Relaxed structures: amorphous Si65Na30Mg5 oxide

A learned potential made each cell by melting and quenching, and DFT then relaxed it at 0 K.

A cell of the glass, with its volume free (Mg2Na12O60Si26), relaxed in r2SCAN+rVV10:
100
Lattice="11.3267 0 0 0 11.3267 0 0 0 11.3267" pbc="T T T"
O 2.169 10.218 0.009
O 9.015 6.422 0.072
O 10.953 10.818 0.174
Si 10.45 5.749 0.317
Si 3.091 0.163 0.486
O 10.376 4.151 0.544
O 7.009 10.14 0.51
O 4.608 11.028 0.519
Na 2.111 6.605 0.636
O 6.62 1.475 0.786
Si 0.417 3.253 0.79
O 1.775 4.067 0.928
Si 6.128 3.084 0.958
Si 6.109 11.274 1.142
O 4.549 3.19 1.159
O 11.035 6.373 1.69
O 10.387 8.886 1.81
Si 10.58 10.528 1.758
O 2.622 0.709 1.933
Na 7.442 5.962 1.894
O 9.255 11.302 2.03
O 0.018 2.392 2.119
O 7.04 3.766 2.072
Na 8.728 2.167 2.201
Mg 3.3 4.153 2.222
O 3.386 6.111 2.48
Na 7.992 9.454 2.483
Si 11.158 7.705 2.604
O 0.525 10.723 2.743
O 1.435 7.872 2.762
O 6.006 11.055 2.768
Si 1.824 0.193 3.242
Si 2.605 6.984 3.536
O 7.755 7.351 3.715
Si 0.113 2.492 3.753
O 7.598 1.394 4.05
O 3.152 3.816 4.132
O 10.473 7.571 4.053
Si 6.213 0.521 4.197
O 1.314 1.445 4.154
O 9.992 2.073 4.243
O 0.501 3.98 4.23
O 2.798 10.668 4.203
O 3.522 8.13 4.283
Na 6.272 3.435 4.362
Na 5.85 8.326 4.591
O 5.069 1.456 4.679
O 1.88 6.121 4.749
Si 8.926 7.618 4.764
Si 1.925 4.484 4.882
Si 2.737 9.327 5.134
O 8.839 9.256 5.134
Si 8.69 1.87 5.212
O 6.643 10.597 5.219
Na 3.211 1.932 5.523
O 1.281 8.992 5.584
O 8.155 3.141 5.946
O 8.948 0.444 6.039
Si 8.083 10.402 5.982
O 9.327 6.835 6.088
Mg 11.204 7.809 6.105
O 1.931 4.004 6.45
O 3.783 9.563 6.381
O 0.035 2.092 6.796
Na 11.18 11.207 6.818
O 6.039 8.098 6.943
Na 8.867 4.875 7.13
Si 0.899 3.2 7.455
Si 4.526 8.636 7.454
O 10.573 9.179 7.491
O 7.769 10.029 7.546
O 3.681 7.356 7.913
O 0.455 6.996 8.052
Si 6.752 8.975 8.189
O 0.09 4.393 8.286
O 1.917 2.535 8.616
O 5.239 9.546 8.642
Si 10.772 8.197 8.694
Si 0.785 5.686 8.969
O 2.376 5.448 9.133
O 7.663 5.51 9.109
O 9.525 7.353 9.225
O 0.92 0.099 9.34
O 4.912 5.323 9.274
Si 3.684 6.448 9.29
O 7.304 8.236 9.482
Si 1.481 1.562 9.821
O 0.331 8.843 9.926
Si 8.134 6.868 10.014
Si 6.339 5.188 10.067
Na 3.568 3.57 10.44
O 0.231 5.988 10.471
Si 0.772 10.264 10.501
O 3.657 7.315 10.585
O 2.857 1.317 10.675
O 0.41 2.242 10.821
O 6.397 3.729 10.75
O 6.645 6.466 11.037
Na 5.404 8.66 10.998
Na 8.657 0.088 11.054

A cell of the glass, with its volume free (Mg2Na12O60Si26), relaxed in r2SCAN+rVV10:
100
Lattice="11.1384 0 0 0 11.1384 0 0 0 11.1384" pbc="T T T"
O 10.372 9.794 0.009
O 5.954 8.869 0.315
Si 4.207 3.69 0.51
Na 1.566 9.575 0.576
Si 6.923 7.644 0.805
Si 8.928 9.8 0.757
O 3.102 11.107 0.919
O 8.437 8.263 0.972
Si 10.022 3.28 1.131
O 0.373 3.978 1.077
O 10.132 1.661 1.326
O 2.919 4.333 1.264
O 1.325 7.234 1.408
O 5.441 3.32 1.503
Si 1.681 3.524 1.999
O 1.957 2.019 2.154
O 6.445 7.105 2.231
O 3.826 7.309 2.248
O 9.134 10.513 2.189
Si 9.986 0.733 2.649
O 9.489 3.869 2.617
Na 10.923 5.812 2.584
Si 2.271 7.769 2.608
Mg 2.273 0.212 2.749
O 2.041 9.329 2.824
Si 5.528 3.668 3.101
Si 5.11 6.789 3.083
O 0.17 0.275 3.364
O 5.04 5.195 3.366
O 7.065 3.495 3.501
O 1.351 4.231 3.466
O 8.894 1.523 3.627
Na 11.034 9.25 3.609
O 4.642 2.597 3.845
Si 8.589 3.137 3.768
O 1.98 6.985 4.031
O 3.093 0.529 4.495
O 5.289 7.626 4.463
O 10.617 6.901 4.624
Si 1.425 3.779 5.033
O 7.87 7.197 4.999
Si 3.86 1.823 5.062
Na 8.309 10.978 5.16
O 8.886 3.581 5.289
Si 1.006 6.723 5.271
O 9.574 9.223 5.265
Na 0.886 0.582 5.505
O 0.183 2.828 5.488
O 2.734 2.999 5.488
Si 9.374 7.681 5.462
Si 6.388 7.385 5.64
O 1.204 5.2 5.832
Na 4.139 10.308 6.067
O 4.807 1.489 6.298
Si 9.941 2.938 6.378
O 5.988 6.072 6.47
O 1.202 7.708 6.532
O 9.504 1.36 6.626
O 6.301 8.774 6.553
O 9.583 7.015 6.934
O 3.589 6.949 6.994
O 1.837 0.6 7.431
O 7.935 10.616 7.408
Na 6.16 2.998 7.478
Si 4.705 5.868 7.508
O 10.043 3.774 7.71
O 4.283 4.374 7.694
Si 2.364 7.723 7.739
Na 3.277 2.391 7.855
O 2.854 9.29 7.872
Si 7.046 9.346 7.891
Si 8.769 0.787 8.004
Na 0.402 5.403 8.029
Si 9.338 7.417 8.478
Si 2.306 10.714 8.508
O 7.89 8.159 8.593
O 7.887 1.886 8.688
O 9.941 0.136 8.938
O 5.278 6.555 8.91
O 10.406 8.603 8.859
O 6.03 9.898 9.023
O 1.84 7.018 9.07
Mg 8.857 4.226 9.226
O 6.913 4.377 9.275
O 3.49 0.225 9.421
O 9.615 6.134 9.367
Si 10.708 10.023 9.544
O 1.158 10.244 9.6
Si 6.027 5.516 9.912
Si 6.292 10.207 10.592
Na 7.143 2.345 10.748
Na 0.146 6.937 10.666
O 3.845 2.371 10.789
O 4.734 4.927 10.763
Si 3.879 0.718 10.924
O 6.923 6.42 10.93
O 7.864 10.552 10.925
O 5.51 0.403 11.03
Na 3.085 6.526 10.981
O 9.104 3.635 11.057

A cell of the glass, with its volume free (Mg2Na12O60Si26), relaxed in r2SCAN+rVV10:
100
Lattice="11.196 0 0 0 11.196 0 0 0 11.196" pbc="T T T"
O 9.663 6.265 0.082
Mg 1.894 2.253 0.283
O 10.855 3.945 0.451
Si 10.932 9.102 0.493
Si 7.183 1.454 0.598
Si 8.056 9.82 0.576
O 0.846 10.307 0.674
O 2.922 3.799 0.799
O 7.047 8.686 0.914
Si 10.057 5.212 1.176
O 9.555 9.611 1.23
O 7.612 0.086 1.334
O 0.477 7.894 1.289
Si 7.342 4.22 1.415
O 6.819 2.676 1.638
O 0.786 1.525 1.686
O 2.305 6.065 1.82
O 6.492 5.464 1.923
Si 1.118 0.01 2.007
O 8.859 4.41 2.003
Si 2.954 4.593 2.175
Si 0.981 6.821 2.346
O 10.967 5.696 2.458
O 2.669 11.053 2.476
Na 10.992 3.097 2.927
Na 6.07 9.168 2.919
O 4.335 4.762 2.986
O 0.195 10.581 3.244
O 2.043 3.867 3.345
Si 5.613 5.726 3.316
Na 9.08 10.795 3.306
O 5.298 7.218 3.625
O 1.312 7.546 3.732
Si 3.31 0.102 3.967
O 3.477 1.728 4.237
O 4.667 10.54 4.165
O 6.53 4.959 4.455
Si 2.459 2.927 4.612
Na 9.207 5.316 4.56
O 7.721 9.919 4.781
O 1.042 2.255 4.941
Si 0.541 10.466 4.85
O 9.685 2.832 4.978
Na 4.099 8.476 4.95
O 2.128 10.741 5.014
Na 6.116 0.668 5.253
Si 0.807 7.525 5.283
O 10.705 0.329 5.542
O 0.124 9.034 5.498
Si 10.823 1.971 5.646
O 11.065 6.322 5.622
O 2.948 3.777 5.89
Si 6.452 4.281 5.947
O 6.53 2.718 5.971
O 8.113 7.429 5.987
Si 7.561 8.974 6.016
O 2.256 7.641 6.09
O 5.946 8.808 6.434
O 5.141 4.903 6.736
O 7.777 4.968 6.747
Na 8.444 2.514 7.029
Si 3.671 4.43 7.176
O 10.894 2.325 7.262
Na 10.849 4.942 7.264
Si 8.027 6.488 7.35
O 8.252 9.511 7.476
O 2.825 5.689 7.733
Si 2.556 7.294 7.661
O 2.133 1.521 7.768
Si 5.613 8.207 7.916
Na 10.556 9.283 7.891
O 4.035 7.938 8.04
O 6.637 6.95 8.18
O 7.243 0.492 8.321
O 4.797 1.266 8.267
O 9.31 6.591 8.268
Si 0.598 1.453 8.371
O 3.624 3.501 8.526
O 0.119 0.005 8.643
O 1.395 7.754 8.624
Si 3.362 1.881 8.772
Si 7.487 10.142 8.769
O 6.94 2.942 8.904
Si 6.18 1.485 9.039
O 6.061 9.366 8.977
O 9.456 3.768 9.284
O 0.502 5.129 9.417
Mg 10.766 6.89 9.595
O 0.548 2.473 9.731
Na 1.648 9.916 9.665
Si 8.078 3.349 9.991
Si 10.945 3.875 10.01
Na 2.704 5.138 10.115
O 3.024 1.387 10.227
O 10.719 8.731 10.181
O 8.257 10.152 10.173
O 6.044 1.191 10.65
O 8.439 2.061 10.927
Na 7.473 6.878 10.868
O 7.427 4.466 10.974

A cell of the glass, with its volume free (Mg2Na12O60Si26), relaxed in r2SCAN+rVV10:
100
Lattice="11.0546 0 0 0 11.0546 0 0 0 11.0546" pbc="T T T"
O 2.281 3.265 0.132
Si 6.44 4.433 0.072
Na 2.089 10.664 0.232
Si 6.136 9.652 0.276
O 7.729 10.022 0.278
O 9.389 7.167 0.565
Si 1.608 7.581 0.663
Na 4.33 2.041 0.995
O 10.781 2.294 1.118
Na 9.213 4.049 1.519
O 2.382 6.37 1.547
O 6.838 4.308 1.681
O 0.524 8.1 1.769
O 5.866 9.379 1.838
Na 1.219 4.137 1.937
Si 10.215 7.096 2.06
O 1.249 0.448 2.242
O 10.595 5.57 2.294
O 3.352 10.051 2.426
Si 10.934 1.333 2.485
Na 8.356 9.594 2.518
O 9.684 0.429 2.757
O 4.286 7.606 2.832
Si 4.662 9.178 2.91
Si 3.147 6.499 2.993
O 5.565 2.3 3.066
Si 6.763 3.455 3.067
O 3.815 5.016 3.193
O 9.471 7.839 3.248
O 8.164 2.832 3.416
Si 2.378 11.013 3.353
O 3.237 1.35 3.539
O 0.218 2.479 3.646
Mg 8.522 1.079 4.187
O 6.261 4.542 4.211
Si 4.56 1.84 4.313
Na 8.477 6.17 4.332
O 7.46 10.524 4.285
O 2.32 6.788 4.4
O 5.077 9.597 4.376
Si 4.674 4.675 4.546
Na 0.457 8.421 4.489
O 1.861 10.348 4.687
O 4.227 3.22 5.119
Si 10.831 2.492 5.24
O 5.149 0.765 5.33
Si 6.246 10.516 5.345
O 10.019 1.16 5.556
O 9.974 3.861 5.587
O 6.901 6.89 5.635
O 4.404 5.81 5.657
Si 2.88 6.4 5.964
Na 9.118 10.167 6.022
O 1.117 2.582 6.206
Na 3.638 9.592 6.248
O 2.162 5.007 6.391
O 9.837 6.315 6.374
O 7.305 0.486 6.452
O 6.055 9.354 6.574
Na 0.788 10.891 6.596
Si 6.855 7.927 6.802
O 10.885 8.771 6.818
Si 9.913 4.797 6.92
Na 6.419 5.119 6.93
O 2.795 7.599 6.981
Si 1.512 3.806 7.227
O 8.377 8.426 7.165
Si 9.82 7.701 7.304
O 0.154 4.467 7.821
O 8.621 4.436 7.87
Si 7.158 0.701 8.022
O 6.361 7.111 8.168
O 5.604 0.682 8.433
O 7.746 2.133 8.499
O 2.368 3.209 8.456
O 3.581 10.005 8.651
O 9.811 6.996 8.802
O 8.056 10.634 8.816
Mg 2.989 8.164 8.961
Si 8.541 3.368 9.117
Si 4.436 0.088 9.362
O 4.114 6.681 9.444
Si 5.65 7.021 9.633
O 10.012 2.981 9.679
O 3.463 1.28 9.895
O 0.96 1.374 9.916
Si 2.29 2.394 9.879
O 9.986 9.181 10.091
Si 8.845 10.324 10.189
Si 10.19 7.55 10.266
O 5.903 8.466 10.313
O 7.855 3.946 10.441
O 0.669 6.99 10.486
Si 10.62 1.822 10.611
O 9.622 0.585 10.661
Na 3.457 5.055 10.727
O 6.371 5.99 10.665
O 5.173 3.6 10.773
O 5.159 10.846 10.835
O 2.572 8.574 10.959

A cell of the glass, with its volume free (Mg2Na12O60Si26), relaxed in r2SCAN+rVV10:
100
Lattice="11.1261 0 0 0 11.1261 0 0 0 11.1261" pbc="T T T"
Si 8.022 4.458 0.038
Na 6.68 1.67 0.139
O 4.684 2.752 0.074
Na 7.543 7.178 0.152
O 0.328 7.23 0.265
Si 3.21 2.398 0.478
Mg 2.174 7.605 0.489
Na 10.484 2.207 0.666
Na 10.641 9.363 0.757
O 2.974 0.818 0.881
O 2.15 9.501 0.871
O 5.487 8.272 1.148
Na 5.143 4.597 1.418
O 7.355 5.031 1.353
O 9.025 7.722 1.686
O 2.739 3.278 1.767
O 3.252 6.932 1.882
O 7.113 0.174 2
O 0.121 3.85 2.307
Si 4.521 7.678 2.428
Na 9.47 5.274 2.459
Mg 6.341 9.612 2.595
Si 1.49 3.305 2.835
Na 2.815 10.636 2.865
O 7.341 2.678 3.125
O 5.537 6.57 3.103
Si 9.279 8.239 3.119
O 10.077 9.685 3.104
Si 7.507 1.059 3.266
O 4.556 9.04 3.323
O 1.345 1.739 3.386
O 9.02 0.844 3.847
O 7.759 8.637 3.832
O 2.249 4.025 4.116
O 10.142 7.297 4.157
Si 7.106 3.715 4.348
O 5.519 4.19 4.289
O 6.442 0.55 4.426
Si 9.893 10.706 4.363
O 8.016 5.042 4.507
Si 5.268 5.831 4.516
O 3.698 6.151 4.83
Si 1.388 1.067 4.865
O 0.183 11.11 4.938
O 2.779 0.358 5.127
Si 2.432 5.187 5.188
O 1.082 6.037 5.342
Na 4.156 2.338 5.464
Si 7.858 8.902 5.482
Na 4.018 9.386 5.537
O 9.117 9.915 5.548
Si 10.755 6.735 5.578
O 7.358 2.871 5.717
O 6.243 6.287 5.688
Si 6.375 0.183 6.014
O 1.002 2.18 6.016
Si 7.934 5.941 5.998
O 6.51 9.642 6.007
O 9.691 5.67 6.151
O 8.201 7.569 6.254
O 2.972 4.441 6.553
O 11.084 7.928 6.646
O 5.078 0.628 6.76
O 7.723 0.619 6.853
Si 8.073 2.182 7
O 9.674 2.437 7.067
Si 0.122 2.122 7.364
O 7.653 5.144 7.42
Na 3.017 0.113 7.541
O 3.838 9.16 7.781
O 5.189 4.157 7.926
Si 3.792 4.961 7.87
O 4.099 6.531 7.853
O 0.363 0.714 8.084
Na 9.787 4.717 8.205
Si 0.272 7.963 8.239
O 7.371 2.771 8.327
O 0.621 3.347 8.307
Na 5.864 10.037 8.329
Si 6.725 4.273 8.431
O 1.808 7.546 8.544
Si 3.407 7.846 8.52
O 11.106 9.41 8.872
O 10.521 6.786 8.959
O 2.848 4.632 9.128
Si 0.438 10.89 9.433
Si 1.522 3.843 9.58
O 2.094 10.83 9.667
O 6.921 4.825 9.918
O 6.398 8.592 9.862
O 3.783 7.798 10.176
O 0.543 4.828 10.362
O 1.993 2.601 10.475
Si 10.729 6.159 10.492
O 10.78 0.198 10.712
Si 5.098 8.712 10.711
O 9.259 5.57 10.797
O 4.446 10.227 10.752
O 8.54 2.974 11.059
Si 2.866 10.6 11.095

A cell of the glass, with its volume free (Mg2Na12O60Si26), relaxed in r2SCAN+rVV10:
100
Lattice="11.7984 0 0 0 11.7984 0 0 0 11.7984" pbc="T T T"
Na 9.064 9.403 0.041
O 5.733 6.331 0.103
Na 9.003 0.859 0.189
O 8.862 3.106 0.377
Si 4.523 5.453 0.595
O 10.679 7.706 0.64
Na 7.909 6.356 0.935
O 0.067 3.639 0.954
Si 4.035 2.655 1.18
O 5.057 3.992 1.197
Si 5.239 11.55 1.347
O 4.855 1.313 1.535
O 9.853 10.982 1.492
O 3.526 6.232 1.619
Mg 10.051 3.425 1.929
O 4.127 10.591 2.028
Na 0.95 1.688 2.068
O 2.8 2.953 2.12
Na 1.533 4.962 2.11
O 6.668 11.353 2.097
Na 11.087 9.103 2.303
O 10.528 1.598 2.514
O 9.289 5.151 2.645
Si 10.067 0.075 2.809
O 2.892 8.392 2.891
Si 3.729 7.011 3.007
O 5.313 7.251 3.235
Si 3.223 9.966 3.193
O 1.886 10.856 3.306
Si 7.119 11.704 3.625
O 8.682 0.165 3.707
Si 9.257 6.302 3.731
O 7.88 7.222 3.666
O 10.497 7.455 3.744
O 11.154 11.023 3.75
O 3.152 5.93 4.062
O 6.21 1.124 4.164
Na 3.489 3.36 4.277
Si 6.437 7.099 4.4
O 0.605 5.908 4.593
O 4.079 9.899 4.578
O 6.735 10.421 4.553
Si 0.763 10.969 4.568
O 6.495 5.642 5.053
Si 11.105 6.74 5.124
O 1.03 9.475 5.233
Si 2.087 5.782 5.329
O 9.741 5.821 5.263
Si 5.51 9.75 5.32
O 5.601 3.27 5.366
O 3.846 1.342 5.527
Si 5.389 1.645 5.479
O 5.972 8.198 5.523
O 1.053 0.339 5.56
O 2.264 4.365 5.958
O 2.28 7.197 6.132
Si 6.077 4.565 6.165
Na 1.777 2.261 6.354
O 11.537 7.612 6.412
Si 1.199 8.427 6.481
Na 2.872 11.243 6.542
O 5.113 10.465 6.743
O 6.206 1.1 6.792
O 4.871 5.24 7.01
O 7.293 4.194 7.181
Si 6.1 11.513 7.586
O 7.499 10.723 7.668
Na 4.127 8.448 7.809
O 1.767 9.047 7.814
O 8.59 6.14 8.403
Si 7.632 4.87 8.607
Si 4.61 5.323 8.606
O 8.916 8.791 8.565
O 6.204 8.608 8.798
Si 7.5 9.546 8.82
O 3.858 3.919 9.044
O 5.505 11.689 9.078
O 4.014 6.679 9.156
O 6.173 5.312 9.251
Na 1.676 7.262 9.385
Si 9.021 7.389 9.375
O 8.251 3.866 9.715
O 10.587 7.215 9.807
Mg 6.04 7.222 10.177
O 10.811 3.497 10.314
O 7.519 10.395 10.252
O 1.54 3.459 10.372
Si 3.128 3.682 10.473
Si 6.386 11.598 10.485
O 8.01 7.484 10.628
O 7.09 1.112 10.936
Si 9.362 3.93 10.913
Si 0.273 4.043 11.213
O 0.38 5.707 11.16
O 3.761 2.47 11.345
O 3.379 5.042 11.308
Si 10.787 6.608 11.329
Na 6.633 3.107 11.453
O 9.597 5.456 11.454
O 5.325 11.051 11.617
